Relaxed structures from a DFT study of atomic Cl adsorbed on hydroxylated wurtzite ZnO(10-10), with 3.0 terminal OH, 3.0 bridging OH and 3.0 H2O per nm²

They can include metastable forms and reference structures, such as a clean host or a free molecule. Learned potentials proposed many of the starting structures, and made any amorphous part.

A slab (ClH32O80Zn64, net moment 1 μB), relaxed in r2SCAN+rVV10 with the first 88 atoms held:
177
Lattice="12.9027 0 0 0 10.3924 0 0 0 31" pbc="T T F"
H 1.854 4.167 5.003
H 8.318 4.17 5.008
H 1.847 9.373 5
H 8.319 9.37 5.009
H 6.069 4.037 5.57
H 12.515 4.037 5.569
H 6.075 9.238 5.571
H 12.517 9.236 5.568
O 1.286 4.003 5.761
O 5.088 4.026 5.765
O 7.744 4.007 5.762
O 11.533 4.026 5.764
O 1.282 9.206 5.76
O 5.092 9.226 5.764
O 7.747 9.205 5.763
O 11.533 9.224 5.76
H 4.942 3.122 6.176
H 11.389 3.121 6.174
H 4.946 8.321 6.171
H 11.388 8.32 6.169
H 1.544 2.453 6.562
H 7.999 2.456 6.565
H 1.546 7.647 6.561
H 8.002 7.651 6.565
O 4.84 1.925 7.349
O 11.291 1.925 7.347
Zn 1.596 5.087 7.326
Zn 8.048 5.091 7.327
O 4.841 7.121 7.347
O 11.292 7.121 7.347
Zn 1.595 10.286 7.326
Zn 8.048 10.287 7.33
Zn 4.858 0.016 7.388
Zn 11.307 0.016 7.384
O 1.598 1.899 7.387
O 8.049 1.902 7.389
Zn 4.857 5.213 7.388
Zn 11.308 5.212 7.388
O 1.599 7.095 7.386
O 8.051 7.097 7.39
Zn 3.285 2.573 8.286
Zn 6.37 2.577 8.334
Zn 9.738 2.574 8.288
Zn 12.822 2.575 8.333
O 3.223 4.545 8.29
O 9.675 4.546 8.292
Zn 3.287 7.769 8.285
Zn 6.372 7.772 8.333
Zn 9.739 7.77 8.288
Zn 12.823 7.772 8.332
O 3.223 9.742 8.289
O 9.676 9.742 8.292
O 0.008 4.541 8.365
O 6.46 4.542 8.366
O 0.007 9.737 8.365
O 6.46 9.737 8.367
O 3.217 1.942 10.145
O 9.669 1.943 10.146
O 3.217 7.139 10.144
O 9.669 7.139 10.147
O 0 1.941 10.18
O 6.451 1.942 10.181
Zn 0.002 5.164 10.217
Zn 3.221 5.161 10.169
Zn 6.453 5.164 10.218
Zn 9.673 5.161 10.171
O 0 7.138 10.18
O 6.451 7.138 10.181
Zn 0.001 10.359 10.217
Zn 3.221 10.357 10.169
Zn 6.452 10.36 10.218
Zn 9.673 10.357 10.171
Zn 1.617 2.58 11.08
Zn 4.825 2.575 11.082
Zn 8.068 2.58 11.08
Zn 11.278 2.576 11.082
O 1.624 4.546 11.136
O 4.824 4.545 11.131
O 8.075 4.546 11.136
O 11.277 4.545 11.132
Zn 1.617 7.777 11.079
Zn 4.826 7.771 11.081
Zn 8.068 7.777 11.08
Zn 11.279 7.772 11.082
O 1.623 9.742 11.136
O 4.824 9.74 11.131
O 8.075 9.743 11.136
O 11.276 9.74 11.132
O 1.596 1.963 12.954
O 4.838 1.96 12.954
O 8.048 1.961 12.952
O 11.291 1.955 12.961
Zn 1.609 5.195 12.987
Zn 4.835 5.188 12.983
Zn 8.052 5.201 12.983
Zn 11.293 5.187 12.984
O 1.593 7.163 12.954
O 4.839 7.16 12.956
O 8.056 7.17 12.958
O 11.29 7.16 12.963
Zn 1.624 10.388 12.982
Zn 4.845 10.381 12.982
Zn 8.055 10.387 12.982
Zn 11.294 10.374 12.986
Zn 3.215 2.59 13.876
Zn 6.444 2.586 13.909
Zn 9.667 2.588 13.873
Zn 12.899 2.578 13.92
O 0.005 4.551 13.916
O 3.219 4.561 13.905
O 6.45 4.562 13.92
O 9.665 4.556 13.884
Zn 3.213 7.78 13.884
Zn 6.447 7.778 13.915
Zn 9.674 7.774 13.908
Zn 12.896 7.77 13.935
O 0.014 9.75 13.905
O 3.231 9.753 13.901
O 6.457 9.756 13.928
O 9.668 9.754 13.909
Zn 3.324 0.006 15.745
Zn 9.65 0.024 15.738
O 3.205 1.967 15.721
O 9.633 1.964 15.73
Zn 9.727 5.187 15.729
O 3.2 7.157 15.728
O 6.432 1.96 15.78
O 12.896 1.952 15.807
Zn 3.29 5.195 15.755
Zn 6.368 5.197 15.778
Zn 12.843 5.174 15.779
O 12.898 7.143 15.806
O 6.436 7.167 15.789
O 9.655 7.151 15.754
Zn 0.006 10.386 15.758
Zn 6.371 10.382 15.786
O 11.264 9.636 16.442
Zn 4.808 2.637 16.702
Zn 11.257 2.599 16.693
O 1.616 4.511 16.7
O 4.827 4.543 16.73
O 8.053 4.522 16.682
O 11.272 4.507 16.66
Zn 4.802 7.825 16.706
O 1.654 9.707 16.655
O 4.837 9.734 16.742
O 8.053 9.703 16.719
Zn 1.625 2.511 16.781
Zn 8.036 2.534 16.756
Zn 1.61 7.706 16.787
Zn 8.059 7.688 16.778
Zn 11.285 7.711 16.811
H 1.661 5.072 17.523
H 8.088 5.089 17.506
H 1.674 10.231 17.499
H 8.091 10.263 17.54
H 4.748 0.549 17.922
H 11.096 5.559 17.875
H 4.725 5.741 17.922
O 1.969 1.419 18.32
O 8.32 1.44 18.32
O 4.6 1.454 18.323
O 10.966 6.447 18.335
O 1.927 6.603 18.33
O 4.574 6.643 18.328
O 8.295 6.568 18.325
H 3.614 1.46 18.519
O 10.881 1.829 18.499
H 9.993 6.494 18.541
H 3.59 6.65 18.521
H 9.884 1.664 18.567
H 11.299 0.955 18.65
Cl 12.117 9.401 18.739
H 1.393 1.514 19.083
H 7.739 1.604 19.069
H 7.709 6.725 19.07
H 1.356 6.797 19.079

A slab (ClH32O80Zn64, net moment 1 μB), relaxed in r2SCAN+rVV10 with the first 88 atoms held:
177
Lattice="12.9027 0 0 0 10.3924 0 0 0 31" pbc="T T F"
H 1.854 4.167 5.003
H 8.318 4.17 5.008
H 1.847 9.373 5
H 8.319 9.37 5.009
H 6.069 4.037 5.57
H 12.515 4.037 5.569
H 6.075 9.238 5.571
H 12.517 9.236 5.568
O 1.286 4.003 5.761
O 5.088 4.026 5.765
O 7.744 4.007 5.762
O 11.533 4.026 5.764
O 1.282 9.206 5.76
O 5.092 9.226 5.764
O 7.747 9.205 5.763
O 11.533 9.224 5.76
H 4.942 3.122 6.176
H 11.389 3.121 6.174
H 4.946 8.321 6.171
H 11.388 8.32 6.169
H 1.544 2.453 6.562
H 7.999 2.456 6.565
H 1.546 7.647 6.561
H 8.002 7.651 6.565
O 4.84 1.925 7.349
O 11.291 1.925 7.347
Zn 1.596 5.087 7.326
Zn 8.048 5.091 7.327
O 4.841 7.121 7.347
O 11.292 7.121 7.347
Zn 1.595 10.286 7.326
Zn 8.048 10.287 7.33
Zn 4.858 0.016 7.388
Zn 11.307 0.016 7.384
O 1.598 1.899 7.387
O 8.049 1.902 7.389
Zn 4.857 5.213 7.388
Zn 11.308 5.212 7.388
O 1.599 7.095 7.386
O 8.051 7.097 7.39
Zn 3.285 2.573 8.286
Zn 6.37 2.577 8.334
Zn 9.738 2.574 8.288
Zn 12.822 2.575 8.333
O 3.223 4.545 8.29
O 9.675 4.546 8.292
Zn 3.287 7.769 8.285
Zn 6.372 7.772 8.333
Zn 9.739 7.77 8.288
Zn 12.823 7.772 8.332
O 3.223 9.742 8.289
O 9.676 9.742 8.292
O 0.008 4.541 8.365
O 6.46 4.542 8.366
O 0.007 9.737 8.365
O 6.46 9.737 8.367
O 3.217 1.942 10.145
O 9.669 1.943 10.146
O 3.217 7.139 10.144
O 9.669 7.139 10.147
O 0 1.941 10.18
O 6.451 1.942 10.181
Zn 0.002 5.164 10.217
Zn 3.221 5.161 10.169
Zn 6.453 5.164 10.218
Zn 9.673 5.161 10.171
O 0 7.138 10.18
O 6.451 7.138 10.181
Zn 0.001 10.359 10.217
Zn 3.221 10.357 10.169
Zn 6.452 10.36 10.218
Zn 9.673 10.357 10.171
Zn 1.617 2.58 11.08
Zn 4.825 2.575 11.082
Zn 8.068 2.58 11.08
Zn 11.278 2.576 11.082
O 1.624 4.546 11.136
O 4.824 4.545 11.131
O 8.075 4.546 11.136
O 11.277 4.545 11.132
Zn 1.617 7.777 11.079
Zn 4.826 7.771 11.081
Zn 8.068 7.777 11.08
Zn 11.279 7.772 11.082
O 1.623 9.742 11.136
O 4.824 9.74 11.131
O 8.075 9.743 11.136
O 11.276 9.74 11.132
O 1.601 1.963 12.949
O 8.053 7.149 12.948
O 11.286 7.144 12.949
O 1.601 7.162 12.948
O 4.84 7.155 12.949
O 4.855 1.963 12.957
O 8.066 1.954 12.959
O 11.272 1.961 12.962
Zn 1.616 5.195 12.983
Zn 4.845 5.182 12.984
Zn 8.068 5.174 13
Zn 11.272 5.167 12.994
Zn 1.609 10.389 12.989
Zn 4.843 10.384 12.986
Zn 8.068 10.377 13.002
Zn 11.278 10.383 12.989
Zn 3.227 2.583 13.873
Zn 6.47 2.558 13.949
Zn 12.888 2.582 13.903
O 6.448 4.537 13.895
O 9.67 4.509 13.901
O 0.01 4.557 13.893
O 3.221 4.554 13.892
Zn 3.221 7.782 13.874
Zn 6.452 7.78 13.912
Zn 9.666 7.781 13.884
Zn 12.892 7.766 13.903
O -0.001 9.742 13.898
O 3.219 9.753 13.893
O 6.446 9.755 13.904
O 9.681 9.753 13.916
Zn 9.66 2.533 13.97
O 12.887 1.948 15.749
O 3.224 1.955 15.711
Zn 3.301 5.182 15.747
O 3.205 7.146 15.711
O 9.671 7.104 15.697
O 9.657 1.909 15.83
O 6.497 1.963 15.813
Zn 9.741 5.144 15.764
Zn 6.37 5.161 15.764
Zn 12.856 5.182 15.757
O 6.422 7.122 15.756
O 0.003 7.154 15.772
Zn 9.665 10.323 15.832
Zn 3.317 10.387 15.752
Zn 6.451 10.365 15.808
Zn 12.822 10.375 15.754
O 8.032 4.512 16.618
O 8.052 9.63 16.63
Zn 1.606 2.488 16.721
Zn 4.853 2.601 16.706
O 1.624 4.495 16.67
O 4.822 4.513 16.708
O 11.322 4.515 16.66
Zn 8.061 7.721 16.733
Zn 4.827 7.825 16.676
Zn 11.253 7.774 16.692
O 1.615 9.706 16.65
O 4.849 9.725 16.689
O 11.288 9.687 16.705
Zn 11.263 2.614 16.791
Zn 1.62 7.709 16.753
Zn 8.118 2.505 16.976
H 1.666 5.05 17.496
H 8.108 5.055 17.453
H 1.661 10.294 17.465
H 7.769 0.18 17.839
H 11.465 0.394 17.872
H 4.738 5.734 17.905
H 11.177 5.696 17.932
H 4.762 0.626 18.085
O 7.433 1.028 18.288
O 11.676 1.285 18.306
O 1.88 1.369 18.264
O 1.92 6.6 18.295
O 4.58 6.641 18.294
O 8.383 6.584 18.252
O 11.006 6.604 18.307
O 4.491 1.528 18.366
H 3.498 1.47 18.497
H 3.6 6.644 18.489
H 10.011 6.596 18.476
H 1.198 1.457 18.937
H 10.947 1.524 18.909
Cl 9.423 3.116 18.97
H 7.836 6.703 19.033
H 7.946 1.201 19.088
H 1.357 6.751 19.058

A slab (ClH32O80Zn64, net moment 1 μB), relaxed in r2SCAN+rVV10 with the first 88 atoms held:
177
Lattice="12.9027 0 0 0 10.3924 0 0 0 31" pbc="T T F"
H 1.854 4.167 5.003
H 8.318 4.17 5.008
H 1.847 9.373 5
H 8.319 9.37 5.009
H 6.069 4.037 5.57
H 12.515 4.037 5.569
H 6.075 9.238 5.571
H 12.517 9.236 5.568
O 1.286 4.003 5.761
O 5.088 4.026 5.765
O 7.744 4.007 5.762
O 11.533 4.026 5.764
O 1.282 9.206 5.76
O 5.092 9.226 5.764
O 7.747 9.205 5.763
O 11.533 9.224 5.76
H 4.942 3.122 6.176
H 11.389 3.121 6.174
H 4.946 8.321 6.171
H 11.388 8.32 6.169
H 1.544 2.453 6.562
H 7.999 2.456 6.565
H 1.546 7.647 6.561
H 8.002 7.651 6.565
O 4.84 1.925 7.349
O 11.291 1.925 7.347
Zn 1.596 5.087 7.326
Zn 8.048 5.091 7.327
O 4.841 7.121 7.347
O 11.292 7.121 7.347
Zn 1.595 10.286 7.326
Zn 8.048 10.287 7.33
Zn 4.858 0.016 7.388
Zn 11.307 0.016 7.384
O 1.598 1.899 7.387
O 8.049 1.902 7.389
Zn 4.857 5.213 7.388
Zn 11.308 5.212 7.388
O 1.599 7.095 7.386
O 8.051 7.097 7.39
Zn 3.285 2.573 8.286
Zn 6.37 2.577 8.334
Zn 9.738 2.574 8.288
Zn 12.822 2.575 8.333
O 3.223 4.545 8.29
O 9.675 4.546 8.292
Zn 3.287 7.769 8.285
Zn 6.372 7.772 8.333
Zn 9.739 7.77 8.288
Zn 12.823 7.772 8.332
O 3.223 9.742 8.289
O 9.676 9.742 8.292
O 0.008 4.541 8.365
O 6.46 4.542 8.366
O 0.007 9.737 8.365
O 6.46 9.737 8.367
O 3.217 1.942 10.145
O 9.669 1.943 10.146
O 3.217 7.139 10.144
O 9.669 7.139 10.147
O 0 1.941 10.18
O 6.451 1.942 10.181
Zn 0.002 5.164 10.217
Zn 3.221 5.161 10.169
Zn 6.453 5.164 10.218
Zn 9.673 5.161 10.171
O 0 7.138 10.18
O 6.451 7.138 10.181
Zn 0.001 10.359 10.217
Zn 3.221 10.357 10.169
Zn 6.452 10.36 10.218
Zn 9.673 10.357 10.171
Zn 1.617 2.58 11.08
Zn 4.825 2.575 11.082
Zn 8.068 2.58 11.08
Zn 11.278 2.576 11.082
O 1.624 4.546 11.136
O 4.824 4.545 11.131
O 8.075 4.546 11.136
O 11.277 4.545 11.132
Zn 1.617 7.777 11.079
Zn 4.826 7.771 11.081
Zn 8.068 7.777 11.08
Zn 11.279 7.772 11.082
O 1.623 9.742 11.136
O 4.824 9.74 11.131
O 8.075 9.743 11.136
O 11.276 9.74 11.132
O 1.6 1.957 12.942
O 4.843 1.955 12.944
O 8.071 1.962 12.957
O 11.279 1.956 12.962
Zn 1.615 5.194 12.984
Zn 4.839 5.181 12.985
Zn 8.063 5.184 12.991
Zn 11.28 5.183 12.986
O 1.593 7.162 12.951
O 4.842 7.153 12.952
O 8.058 7.156 12.952
O 11.286 7.158 12.96
Zn 1.609 10.384 12.989
Zn 4.841 10.377 12.985
Zn 8.06 10.388 12.991
Zn 11.287 10.377 12.987
Zn 3.221 2.578 13.871
Zn 6.452 2.584 13.899
Zn 9.67 2.56 13.936
Zn 12.901 2.583 13.895
O 9.671 4.534 13.905
O 0.003 4.559 13.903
O 3.219 4.551 13.898
O 6.453 4.561 13.916
Zn 3.219 7.773 13.878
Zn 6.449 7.764 13.92
Zn 9.662 7.782 13.889
Zn 12.898 7.77 13.92
O 0 9.747 13.924
O 3.219 9.743 13.892
O 6.456 9.738 13.907
O 9.671 9.758 13.926
O 3.217 1.944 15.707
O 0.011 1.958 15.749
O 6.448 1.951 15.743
O 3.203 7.139 15.718
O 9.659 7.12 15.722
Zn 3.301 10.376 15.741
Zn 12.852 0.009 15.781
O 9.675 1.937 15.807
Zn 9.733 5.145 15.761
Zn 12.851 5.148 15.77
Zn 3.298 5.173 15.752
Zn 6.377 5.173 15.789
O 6.448 7.144 15.79
O 12.897 7.127 15.79
Zn 6.394 10.377 15.769
Zn 9.713 10.379 15.793
O 11.29 9.594 16.569
Zn 4.832 2.608 16.674
O 1.617 4.484 16.688
O 4.827 4.518 16.724
O 8.051 4.474 16.654
O 11.295 4.488 16.681
Zn 11.26 7.704 16.722
Zn 4.814 7.809 16.698
O 1.612 9.695 16.68
O 4.837 9.716 16.706
O 8.065 9.683 16.684
Zn 1.628 2.471 16.765
Zn 8.053 2.473 16.836
Zn 11.293 2.579 16.787
Zn 1.624 7.696 16.764
Zn 8.059 7.697 16.783
H 8.144 4.928 17.526
H 1.662 5.04 17.511
H 1.696 10.268 17.497
H 7.989 10.291 17.509
H 4.755 0.501 17.862
H 11.175 5.642 17.919
H 4.728 5.72 17.916
O 7.807 1.24 18.306
O 2.019 1.379 18.297
O 4.644 1.405 18.292
O 1.913 6.593 18.312
O 4.573 6.626 18.313
O 8.454 6.631 18.319
O 11.022 6.551 18.308
H 3.668 1.429 18.522
H 3.591 6.632 18.507
H 10.014 6.575 18.483
Cl 11.594 1.287 18.596
H 6.921 1.287 18.686
H 1.356 1.452 18.991
O 9.204 3.403 19.088
H 1.358 6.761 19.079
H 7.948 6.766 19.124
H 8.801 2.511 19.155
H 10.117 3.261 19.361
